Relaxed structures from a DFT study of a free-standing (001) film of 4 cation layers cut from tetragonal (P42/nmc) ZrO2; indexed on a 3.6 × 3.6 × 5.2 Å cell, with 2 × (O replaced by 2 F) on each face per 26 Å² cell

They can include metastable forms, forms that only their symmetry keeps from distorting, and reference structures, such as a clean host or a free molecule. Many lattices were held, and may come from another functional. Learned potentials proposed many of the starting structures, and made any amorphous part.

A film (8 F, 12 O and 8 Zr atoms), relaxed in r2SCAN+rVV10:
28
Lattice="5.0837 0 0 0 5.0837 0 0 0 23.8" pbc="T T F"
F 4.099 0.899 6.993
F 1.558 1.642 6.993
F 3.525 3.441 6.993
F 0.983 4.184 6.993
Zr 2.541 0 8.054
Zr 0 2.542 8.055
O 1.239 1.031 9.338
O 3.781 1.51 9.338
O 1.302 3.573 9.338
O 3.844 4.052 9.338
Zr 0 0 10.626
Zr 2.542 2.542 10.626
O 3.817 1.049 11.9
O 1.275 1.494 11.9
O 3.808 3.59 11.9
O 1.267 4.036 11.9
Zr 2.542 0.001 13.171
Zr 0 2.542 13.171
O 1.295 1.031 14.458
O 3.837 1.513 14.459
O 1.246 3.572 14.459
O 3.789 4.055 14.459
Zr 0 0.001 15.744
Zr 2.542 2.543 15.744
F 3.529 0.901 16.807
F 0.987 1.644 16.806
F 4.097 3.443 16.807
F 1.556 4.186 16.807

A film (8 F, 12 O and 8 Zr atoms), relaxed in r2SCAN+rVV10:
28
Lattice="5.0837 0 0 0 5.0837 0 0 0 24.3" pbc="T T F"
F 3.457 3.491 7.025
F 0.916 4.12 7.025
F 3.924 1.05 7.362
F 1.382 1.478 7.362
Zr 4.967 2.681 8.21
Zr 2.425 4.931 8.211
O 1.603 3.286 9.284
O 4.145 4.325 9.284
O 1.712 0.705 9.906
O 4.253 1.823 9.905
Zr 5.011 0.111 10.93
Zr 2.469 2.419 10.93
O 3.773 3.7 11.992
O 1.231 3.913 11.992
O 3.773 1.158 12.308
O 1.231 1.371 12.308
Zr 5.012 2.653 13.369
Zr 2.47 4.961 13.369
O 1.714 3.246 14.393
O 4.255 4.366 14.393
O 1.606 0.744 15.016
O 4.147 1.785 15.016
Zr 4.968 0.14 16.089
Zr 2.426 2.389 16.089
F 3.924 3.593 16.937
F 1.382 4.019 16.936
F 3.46 0.951 17.275
F 0.918 1.578 17.275
